Relaxed structures: P63mc GaN(10-10) on I41/amd YVO4(110)

2 cells of GaN(10-10) on 1 of YVO4(110), with [1-213] along [1-1-1]; the film is strained by −1.3% and −3.1% in the plane and +1.4% along its normal. The learned potential PET-MAD placed the film on the substrate, for up to three pairs of terminations. DFT then relaxed up to 6 Å on each side of the interface, with the rest of the substrate held and the rest of the film rigid, and the same atoms of each slab alone.

The interface (28 Ga, 28 N, 32 O, 8 V and 8 Y atoms), relaxed in r2SCAN+rVV10:
104
Lattice="5.9249 0 0 -2.5927 5.3275 0 0 0 51.84" pbc="T T F"
O -1.274 4.115 6.642
O 4.615 1.211 6.651
V -1.297 2.665 7.513
Y 2.96 0.001 7.743
O 3.195 2.297 8.464
O 0.129 3.033 8.474
O 1.379 0.421 9.235
O 1.947 4.912 9.241
Y 1.666 2.664 10.098
V 0 0.001 10.152
O -0.196 1.411 11.072
O 3.533 3.914 11.066
O 2.764 1.415 11.72
O 0.569 3.912 11.722
V 2.962 0 12.652
Y -1.296 2.664 12.652
O 4.33 0.435 13.58
O -0.998 4.892 13.58
O 0.298 2.228 14.234
O 3.034 3.099 14.234
Y 0 0 15.163
V 1.666 2.664 15.163
O 1.873 1.244 16.092
O 1.459 4.084 16.092
O 4.836 1.244 16.746
O -1.504 4.084 16.746
Y 2.962 0 17.675
V -1.296 2.664 17.675
O 3.261 2.228 18.604
O 0.071 3.099 18.604
O 1.368 0.435 19.258
O 1.964 4.892 19.258
V 0 0 20.186
Y 1.666 2.664 20.186
O -0.2 1.41 21.139
O 3.556 3.903 21.096
O 2.778 1.423 21.758
O 0.654 3.907 21.792
V 2.979 0.005 22.675
Y -1.293 2.665 22.743
O -1.055 4.85 23.457
O 4.29 0.497 23.647
O 0.221 2.241 24.419
O 3.006 3.285 24.49
Y 0.129 0.115 25.02
V 1.666 2.711 25.405
O 2.095 1.07 25.618
O 0.767 4.157 25.983
Ga -0.406 4.401 27.409
N -2.12 5.291 27.404
N 2.16 2.693 27.491
Ga 3.694 1.712 27.724
Ga 0.825 1.599 28.345
N -0.76 2.7 28.354
Ga 2.498 4.339 28.382
N 3.471 0.032 28.495
N 1.315 1.352 30.238
Ga -1.277 3.011 30.249
N 3.01 4.007 30.248
Ga 2.945 0.342 30.311
Ga -0.002 0.327 31.193
N 4.303 1.366 31.207
Ga 1.678 2.99 31.187
N 0.047 4.01 31.212
N 0.502 0.022 33.039
Ga 3.798 1.664 33.047
N 2.168 2.686 33.039
Ga -0.461 4.327 33.047
N 3.464 0.021 33.998
Ga 0.836 1.665 33.991
N -0.795 2.685 33.998
Ga 2.502 4.329 33.991
Ga 2.965 0.332 35.842
N 1.335 1.354 35.834
Ga -1.294 2.995 35.842
N 3.001 4.017 35.834
Ga 0.003 0.333 36.786
N 4.296 1.353 36.794
Ga 1.669 2.997 36.786
N 0.038 4.017 36.794
N 0.502 0.022 38.63
Ga 3.798 1.664 38.637
N 2.168 2.686 38.63
Ga -0.461 4.327 38.637
N 3.464 0.021 39.589
Ga 0.836 1.665 39.581
N -0.795 2.685 39.589
Ga 2.502 4.329 39.581
Ga 2.974 0.329 41.442
N 1.341 1.349 41.421
Ga -1.284 2.992 41.442
N 3.007 4.013 41.421
Ga -0.012 0.343 42.323
Ga 1.654 3.007 42.323
N 4.291 1.357 42.388
N 0.033 4.021 42.388
N 0.52 0.011 44.211
N 2.186 2.675 44.211
Ga 3.807 1.662 44.307
Ga -0.452 4.325 44.307
Ga 0.695 1.755 44.891
Ga 2.361 4.418 44.891
N 3.444 0.035 45.184
N -0.815 2.698 45.184

The strained slab of P63mc GaN(10-10) alone (28 Ga and 28 N atoms), relaxed in r2SCAN+rVV10:
56
Lattice="5.9249 0 0 -2.5927 5.3275 0 0 0 32" pbc="T T F"
N 0.518 0.023 7.135
N 2.184 2.686 7.135
Ga 3.697 1.74 7.406
Ga -0.562 4.404 7.406
Ga 0.879 1.649 7.999
Ga 2.546 4.313 7.999
N 3.515 0.001 8.101
N -0.743 2.664 8.101
N 1.363 1.347 9.929
N 3.029 4.011 9.929
Ga 2.982 0.334 9.986
Ga -1.276 2.998 9.986
Ga 0.044 0.319 10.869
N 4.335 1.34 10.893
Ga 1.71 2.983 10.869
N 0.077 4.004 10.893
N 0.533 0.014 12.726
Ga 3.829 1.656 12.733
N 2.199 2.678 12.726
Ga -0.43 4.32 12.733
N 3.494 0.013 13.685
Ga 0.867 1.657 13.677
N -0.764 2.677 13.685
Ga 2.533 4.321 13.677
Ga 2.996 0.324 15.528
N 1.366 1.346 15.521
Ga -1.263 2.988 15.528
N 3.032 4.01 15.521
Ga 0.034 0.326 16.473
N 4.327 1.345 16.48
Ga 1.7 2.989 16.473
N 0.069 4.009 16.48
N 0.533 0.014 18.316
Ga 3.829 1.656 18.324
N 2.199 2.678 18.316
Ga -0.43 4.32 18.324
N 3.494 0.013 19.275
Ga 0.867 1.657 19.268
N -0.764 2.677 19.275
Ga 2.533 4.321 19.268
Ga 3.006 0.321 21.129
N 1.372 1.341 21.107
Ga -1.253 2.985 21.129
N 3.038 4.005 21.107
Ga 0.019 0.336 22.009
Ga 1.685 2.999 22.009
N 4.322 1.35 22.074
N 0.064 4.013 22.074
N 0.551 0.003 23.897
N 2.217 2.667 23.897
Ga 3.838 1.654 23.993
Ga -0.421 4.318 23.993
Ga 0.726 1.747 24.578
Ga 2.392 4.41 24.578
N 3.475 0.027 24.87
N -0.784 2.691 24.87
